Relaxed structures: P63/mmc GaS(0001) on Fm-3m KF(100)

6 cells of GaS(0001) on 5 of KF(100), with [11-20] along [011]; the film is strained by +4.3% and +0.3% in the plane and −1.1% along its normal. The learned potential PET-MAD placed the film on the substrate, for up to three pairs of terminations. DFT then relaxed up to 6 Å on each side of the interface, with the rest of the substrate held and the rest of the film rigid, and the same atoms of each slab alone.

The interface (35 F, 36 Ga, 35 K and 36 S atoms), relaxed in r2SCAN+rVV10:
142
Lattice="3.7311 0 0 0 18.6555 0 0 0 53.76" pbc="T T F"
K 0 0 7.412
F 1.865 1.864 7.435
K 0 3.731 7.412
F 1.865 5.595 7.435
K 0 7.462 7.412
F 1.865 9.326 7.435
K 0 11.193 7.412
F 1.865 13.058 7.435
K 0 14.924 7.412
F 1.865 16.789 7.435
F 0.004 0.005 10.046
F 0.004 3.736 10.046
F 0.004 7.468 10.046
F 0.004 11.199 10.046
F 0.004 14.93 10.046
K 1.875 1.873 10.059
K 1.875 5.604 10.059
K 1.875 9.335 10.059
K 1.875 13.066 10.059
K 1.875 16.797 10.059
K 0 0 12.702
F 1.866 1.866 12.702
K 0 3.731 12.702
F 1.866 5.597 12.702
K 0 7.462 12.702
F 1.866 9.328 12.702
K 0 11.193 12.702
F 1.866 13.059 12.702
K 0 14.924 12.702
F 1.866 16.79 12.702
F 0 0 15.34
K 1.866 1.866 15.34
F 0 3.731 15.34
K 1.866 5.597 15.34
F 0 7.462 15.34
K 1.866 9.328 15.34
F 0 11.193 15.34
K 1.866 13.059 15.34
F 0 14.924 15.34
K 1.866 16.79 15.34
K 0 0 17.979
F 1.866 1.866 17.979
K 0 3.731 17.979
F 1.866 5.597 17.979
K 0 7.462 17.979
F 1.866 9.328 17.979
K 0 11.193 17.979
F 1.866 13.059 17.979
K 0 14.924 17.979
F 1.866 16.79 17.979
F 0.002 0.005 20.646
K 1.868 1.866 20.618
F 0.003 3.735 20.621
K 1.869 5.603 20.617
F 0.004 7.465 20.642
K 1.871 9.33 20.624
F 0.005 11.194 20.636
K 1.871 13.065 20.612
F 0.005 14.934 20.641
K 1.868 16.799 20.628
K 0.012 3.728 23.222
F 1.894 13.056 23.226
K 3.728 0 23.276
F 1.877 1.87 23.251
F 1.868 5.587 23.254
K 3.72 7.456 23.267
F 1.855 9.321 23.266
K 0.012 11.191 23.252
K 0.013 14.922 23.262
F 1.857 16.793 23.271
S 1.237 0.739 26.499
S 3.103 3.856 26.513
S 1.238 6.975 26.501
S 3.108 10.083 26.505
S 1.228 13.188 26.503
S 3.109 16.288 26.5
Ga 3.105 1.753 27.533
Ga 1.237 4.881 27.533
Ga 3.106 7.99 27.539
Ga 1.238 11.096 27.539
Ga 3.099 14.195 27.544
Ga 1.241 17.299 27.532
Ga 3.104 1.759 29.975
Ga 1.24 4.872 29.974
Ga 3.104 7.982 29.978
Ga 1.241 11.091 29.977
Ga 3.103 14.198 29.98
Ga 1.241 17.305 29.973
S 1.239 0.748 31.01
S 3.105 3.857 31.01
S 1.239 6.966 31.01
S 3.105 10.075 31.01
S 1.239 13.185 31.01
S 3.105 16.294 31.01
S 3.107 1.75 34.14
S 1.242 4.859 34.14
S 3.107 7.969 34.14
S 1.242 11.078 34.14
S 3.107 14.187 34.14
S 1.242 17.297 34.14
Ga 1.242 0.736 35.18
Ga 3.108 3.845 35.18
Ga 1.242 6.954 35.18
Ga 3.108 10.063 35.18
Ga 1.242 13.173 35.18
Ga 3.108 16.282 35.18
Ga 1.241 0.738 37.62
Ga 3.107 3.847 37.62
Ga 1.241 6.956 37.62
Ga 3.107 10.066 37.62
Ga 1.241 13.175 37.62
Ga 3.107 16.284 37.62
S 3.107 1.752 38.658
S 1.242 4.862 38.658
S 3.107 7.971 38.658
S 1.242 11.08 38.658
S 3.107 14.19 38.658
S 1.242 17.299 38.658
S 1.244 0.748 41.791
S 3.11 3.857 41.791
S 1.244 6.967 41.791
S 3.11 10.076 41.791
S 1.244 13.185 41.791
S 3.11 16.294 41.791
Ga 3.111 1.762 42.829
Ga 1.245 4.871 42.829
Ga 3.111 7.98 42.829
Ga 1.245 11.09 42.829
Ga 3.111 14.199 42.829
Ga 1.245 17.308 42.829
Ga 3.11 1.763 45.276
Ga 1.244 4.872 45.276
Ga 3.11 7.982 45.276
Ga 1.244 11.091 45.276
Ga 3.11 14.2 45.276
Ga 1.244 17.309 45.276
S 1.244 0.748 46.322
S 3.11 3.857 46.322
S 1.244 6.967 46.322
S 3.11 10.076 46.322
S 1.244 13.185 46.322
S 3.11 16.294 46.322

The strained slab of P63/mmc GaS(0001) alone (36 Ga and 36 S atoms), relaxed in r2SCAN+rVV10:
72
Lattice="3.7311 0 0 0 18.6555 0 0 0 33.6" pbc="T T F"
S 1.24 0.747 6.9
S 3.105 3.856 6.9
S 1.24 6.965 6.9
S 3.105 10.075 6.9
S 1.24 13.184 6.9
S 3.105 16.293 6.9
Ga 3.105 1.761 7.936
Ga 1.24 4.87 7.936
Ga 3.105 7.98 7.936
Ga 1.24 11.089 7.936
Ga 3.105 14.198 7.936
Ga 1.24 17.308 7.936
Ga 3.105 1.761 10.376
Ga 1.24 4.87 10.376
Ga 3.105 7.979 10.376
Ga 1.24 11.089 10.376
Ga 3.105 14.198 10.376
Ga 1.24 17.307 10.376
S 1.24 0.747 11.41
S 3.105 3.857 11.41
S 1.24 6.966 11.41
S 3.105 10.075 11.41
S 1.24 13.184 11.41
S 3.105 16.294 11.41
S 3.107 1.75 14.539
S 1.242 4.859 14.539
S 3.107 7.968 14.539
S 1.242 11.078 14.539
S 3.107 14.187 14.539
S 1.242 17.296 14.539
Ga 1.242 0.735 15.579
Ga 3.108 3.844 15.579
Ga 1.242 6.954 15.579
Ga 3.108 10.063 15.579
Ga 1.242 13.172 15.579
Ga 3.108 16.282 15.579
Ga 1.241 0.737 18.02
Ga 3.107 3.847 18.02
Ga 1.241 6.956 18.02
Ga 3.107 10.065 18.02
Ga 1.241 13.174 18.02
Ga 3.107 16.284 18.02
S 3.108 1.752 19.058
S 1.242 4.861 19.058
S 3.108 7.971 19.058
S 1.242 11.08 19.058
S 3.108 14.189 19.058
S 1.242 17.298 19.058
S 1.244 0.748 22.191
S 3.11 3.857 22.191
S 1.244 6.966 22.191
S 3.11 10.076 22.191
S 1.244 13.185 22.191
S 3.11 16.294 22.191
Ga 3.111 1.762 23.228
Ga 1.246 4.871 23.228
Ga 3.111 7.98 23.228
Ga 1.246 11.089 23.228
Ga 3.111 14.199 23.228
Ga 1.246 17.308 23.228
Ga 3.11 1.763 25.675
Ga 1.245 4.872 25.675
Ga 3.11 7.981 25.675
Ga 1.245 11.091 25.675
Ga 3.11 14.2 25.675
Ga 1.245 17.309 25.675
S 1.245 0.748 26.721
S 3.11 3.857 26.721
S 1.245 6.966 26.721
S 3.11 10.076 26.721
S 1.245 13.185 26.721
S 3.11 16.294 26.721
